Relaxed surfaces of CaCr2O4 (Pnma)

Miller indices refer to the conventional cell with roughly a = 9.1 Å, b = 3.0 Å, c = 10.6 Å. A slab's termination, or an adsorbate's site, needn't be the most stable one. Unless it was free, the lattice is the bulk crystal's, which may come from another functional.

A (100) slab with O added as an adsorbate (8 Ca, 16 Cr and 33 O atoms, net moment 1.4 μB), relaxed in RPBE with the first 32 atoms held:
57
Lattice="6.0074 0 0 0 10.7948 0 0 0 24.0972" pbc="T T F"
Ca 0.735 1.853 6.554
Ca 3.739 1.853 6.554
O 2.231 3.517 6.752
O 5.235 3.517 6.752
O 2.234 0.2 7.248
O 5.237 0.2 7.248
O 0.755 6.157 7.701
O 3.759 6.157 7.701
Cr 0.722 4.248 7.936
Cr 3.726 4.248 7.936
Cr 0.724 9.695 7.865
Cr 3.728 9.695 7.865
O 2.229 8.538 8.277
O 5.233 8.538 8.277
O 0.742 2.281 8.827
O 3.746 2.281 8.827
Cr 2.251 6.612 8.886
Cr 5.254 6.612 8.886
O 2.233 4.643 9.261
O 5.237 4.643 9.261
Cr 2.242 1.107 9.364
Cr 5.246 1.107 9.364
O 0.751 10.54 9.576
O 3.755 10.54 9.576
O 0.747 7.147 10.352
O 3.75 7.147 10.352
Ca 0.744 3.632 10.843
Ca 3.748 3.632 10.843
Ca 2.251 9.03 10.754
Ca 5.255 9.03 10.754
O 2.249 1.749 11.245
O 5.253 1.749 11.245
O 2.243 5.12 11.986
O 5.253 5.127 12.083
Cr 0.741 6.484 12.248
Cr 3.772 6.477 12.257
O 0.757 10.042 12.338
O 3.761 10.039 12.337
Cr 0.738 1.21 12.712
Cr 3.754 1.204 12.715
O 2.254 7.696 12.762
O 5.257 7.692 12.773
O 0.723 3.134 13.312
O 3.794 3.143 13.31
Cr 2.269 9.623 13.65
Cr 2.266 4.328 13.708
Cr 5.272 9.617 13.671
O 5.238 0.729 13.878
O 2.238 0.75 13.873
Cr 5.271 4.159 13.981
O 0.804 5.658 14.195
O 3.708 5.665 14.202
O 0.745 8.904 14.836
O 3.78 8.902 14.834
Ca 5.261 7.166 15.04
Ca 2.256 7.262 15.053
O 5.264 4.046 15.599

A (100) slab with CO added as an adsorbate (1 C, 8 Ca, 16 Cr and 33 O atoms), relaxed in RPBE with the first 32 atoms held:
58
Lattice="6.0074 0 0 0 10.7948 0 0 0 24.0972" pbc="T T F"
Ca 0.735 1.853 6.554
Ca 3.739 1.853 6.554
O 2.231 3.517 6.752
O 5.235 3.517 6.752
O 2.234 0.2 7.248
O 5.237 0.2 7.248
O 0.755 6.157 7.701
O 3.759 6.157 7.701
Cr 0.722 4.248 7.936
Cr 3.726 4.248 7.936
Cr 0.724 9.695 7.865
Cr 3.728 9.695 7.865
O 2.229 8.538 8.277
O 5.233 8.538 8.277
O 0.742 2.281 8.827
O 3.746 2.281 8.827
Cr 2.251 6.612 8.886
Cr 5.254 6.612 8.886
O 2.233 4.643 9.261
O 5.237 4.643 9.261
Cr 2.242 1.107 9.364
Cr 5.246 1.107 9.364
O 0.751 10.54 9.576
O 3.755 10.54 9.576
O 0.747 7.147 10.352
O 3.75 7.147 10.352
Ca 0.744 3.632 10.843
Ca 3.748 3.632 10.843
Ca 2.251 9.03 10.754
Ca 5.255 9.03 10.754
O 2.249 1.749 11.245
O 5.253 1.749 11.245
O 5.25 5.149 12.007
O 2.251 5.12 12.067
Cr 0.765 6.492 12.242
Cr 3.746 6.495 12.236
O 3.763 10.045 12.335
O 0.762 10.051 12.336
Cr 0.738 1.222 12.705
Cr 3.749 1.215 12.702
O 2.253 7.687 12.773
O 5.258 7.681 12.77
O 0.746 3.136 13.297
O 3.782 3.15 13.288
Cr 5.268 4.306 13.708
Cr 5.275 9.644 13.655
Cr 2.27 9.651 13.661
O 2.234 0.776 13.891
O 5.243 0.764 13.893
Cr 2.261 4.245 13.856
O 0.75 5.604 14.335
O 3.773 5.609 14.323
O 0.765 8.921 14.842
O 3.764 8.922 14.843
Ca 2.26 7.25 15.034
Ca 5.262 7.261 15.038
C 2.251 3.348 15.692
O 2.235 2.91 16.755

A (100) slab with CO added as an adsorbate (1 C, 8 Ca, 16 Cr and 33 O atoms, net moment 0.3 μB), relaxed in RPBE with the first 32 atoms held:
58
Lattice="6.0074 0 0 0 10.7948 0 0 0 24.0972" pbc="T T F"
Ca 0.735 1.853 6.554
Ca 3.739 1.853 6.554
O 2.231 3.517 6.752
O 5.235 3.517 6.752
O 2.234 0.2 7.248
O 5.237 0.2 7.248
O 0.755 6.157 7.701
O 3.759 6.157 7.701
Cr 0.722 4.248 7.936
Cr 3.726 4.248 7.936
Cr 0.724 9.695 7.865
Cr 3.728 9.695 7.865
O 2.229 8.538 8.277
O 5.233 8.538 8.277
O 0.742 2.281 8.827
O 3.746 2.281 8.827
Cr 2.251 6.612 8.886
Cr 5.254 6.612 8.886
O 2.233 4.643 9.261
O 5.237 4.643 9.261
Cr 2.242 1.107 9.364
Cr 5.246 1.107 9.364
O 0.751 10.54 9.576
O 3.755 10.54 9.576
O 0.747 7.147 10.352
O 3.75 7.147 10.352
Ca 0.744 3.632 10.843
Ca 3.748 3.632 10.843
Ca 2.251 9.03 10.754
Ca 5.255 9.03 10.754
O 2.249 1.749 11.245
O 5.253 1.749 11.245
O 2.247 5.144 12.013
O 5.245 5.144 12.014
Cr 0.753 6.507 12.253
Cr 3.755 6.512 12.252
O 0.758 10.038 12.331
O 3.762 10.037 12.331
Cr 0.745 1.211 12.71
Cr 3.748 1.211 12.709
O 2.254 7.687 12.777
O 5.257 7.686 12.779
O 0.766 3.14 13.315
O 3.769 3.137 13.319
Cr 2.272 4.307 13.723
Cr 5.273 4.306 13.723
Cr 2.271 9.628 13.658
Cr 5.273 9.631 13.657
O 2.237 0.744 13.882
O 5.24 0.746 13.882
O 0.763 5.617 14.286
O 3.767 5.614 14.329
O 0.764 8.933 14.816
O 3.768 8.913 14.837
Ca 2.247 7.246 15.126
Ca 5.278 7.248 15.109
C 0.984 6.891 17.652
O 0.834 6.859 18.795

A (100) slab with CO added as an adsorbate (1 C, 8 Ca, 16 Cr and 33 O atoms), relaxed in RPBE with the first 32 atoms held:
58
Lattice="6.0074 0 0 0 10.7948 0 0 0 24.0972" pbc="T T F"
Ca 0.735 1.853 6.554
Ca 3.739 1.853 6.554
O 2.231 3.517 6.752
O 5.235 3.517 6.752
O 2.234 0.2 7.248
O 5.237 0.2 7.248
O 0.755 6.157 7.701
O 3.759 6.157 7.701
Cr 0.722 4.248 7.936
Cr 3.726 4.248 7.936
Cr 0.724 9.695 7.865
Cr 3.728 9.695 7.865
O 2.229 8.538 8.277
O 5.233 8.538 8.277
O 0.742 2.281 8.827
O 3.746 2.281 8.827
Cr 2.251 6.612 8.886
Cr 5.254 6.612 8.886
O 2.233 4.643 9.261
O 5.237 4.643 9.261
Cr 2.242 1.107 9.364
Cr 5.246 1.107 9.364
O 0.751 10.54 9.576
O 3.755 10.54 9.576
O 0.747 7.147 10.352
O 3.75 7.147 10.352
Ca 0.744 3.632 10.843
Ca 3.748 3.632 10.843
Ca 2.251 9.03 10.754
Ca 5.255 9.03 10.754
O 2.249 1.749 11.245
O 5.253 1.749 11.245
O 2.245 5.144 12.021
O 5.249 5.143 12.022
Cr 0.754 6.505 12.235
Cr 3.757 6.505 12.235
O 0.762 10.041 12.334
O 3.766 10.041 12.334
Cr 0.744 1.215 12.71
Cr 3.748 1.215 12.71
O 2.253 7.68 12.771
O 5.257 7.679 12.771
O 0.766 3.142 13.319
O 3.77 3.141 13.319
Cr 2.271 4.3 13.731
Cr 5.275 4.3 13.733
Cr 2.273 9.644 13.66
Cr 5.277 9.642 13.658
O 2.24 0.76 13.898
O 5.244 0.758 13.897
O 0.762 5.6 14.346
O 3.766 5.6 14.346
O 0.764 8.915 14.843
O 3.768 8.915 14.843
Ca 2.26 7.251 15.046
Ca 5.264 7.252 15.048
O 5.288 2.319 17.133
C 5.287 1.235 17.49

A (100) slab (8 Ca, 16 Cr and 32 O atoms), relaxed in RPBE with the first 32 atoms held:
56
Lattice="6.0074 0 0 0 10.7948 0 0 0 24.0972" pbc="T T F"
Ca 0.735 1.853 6.554
Ca 3.739 1.853 6.554
O 2.231 3.517 6.752
O 5.235 3.517 6.752
O 2.234 0.2 7.248
O 5.237 0.2 7.248
O 0.755 6.157 7.701
O 3.759 6.157 7.701
Cr 0.722 4.248 7.936
Cr 3.726 4.248 7.936
Cr 0.724 9.695 7.865
Cr 3.728 9.695 7.865
O 2.229 8.538 8.277
O 5.233 8.538 8.277
O 0.742 2.281 8.827
O 3.746 2.281 8.827
Cr 2.251 6.612 8.886
Cr 5.254 6.612 8.886
O 2.233 4.643 9.261
O 5.237 4.643 9.261
Cr 2.242 1.107 9.364
Cr 5.246 1.107 9.364
O 0.751 10.54 9.576
O 3.755 10.54 9.576
O 0.747 7.147 10.352
O 3.75 7.147 10.352
Ca 0.744 3.632 10.843
Ca 3.748 3.632 10.843
Ca 2.251 9.03 10.754
Ca 5.255 9.03 10.754
O 2.249 1.749 11.245
O 5.253 1.749 11.245
O 2.244 5.145 12.021
O 5.247 5.143 12.021
Cr 0.753 6.506 12.234
Cr 3.757 6.506 12.233
O 0.762 10.04 12.337
O 3.765 10.04 12.337
Cr 0.746 1.214 12.712
Cr 3.75 1.215 12.713
O 2.253 7.678 12.772
O 5.256 7.679 12.77
O 0.768 3.14 13.318
O 3.77 3.139 13.319
Cr 2.272 4.299 13.732
Cr 5.276 4.297 13.732
Cr 2.274 9.643 13.661
Cr 5.278 9.647 13.664
O 2.242 0.757 13.895
O 5.246 0.762 13.897
O 0.761 5.596 14.352
O 3.767 5.596 14.352
O 0.764 8.913 14.846
O 3.768 8.914 14.846
Ca 2.26 7.251 15.043
Ca 5.264 7.251 15.042
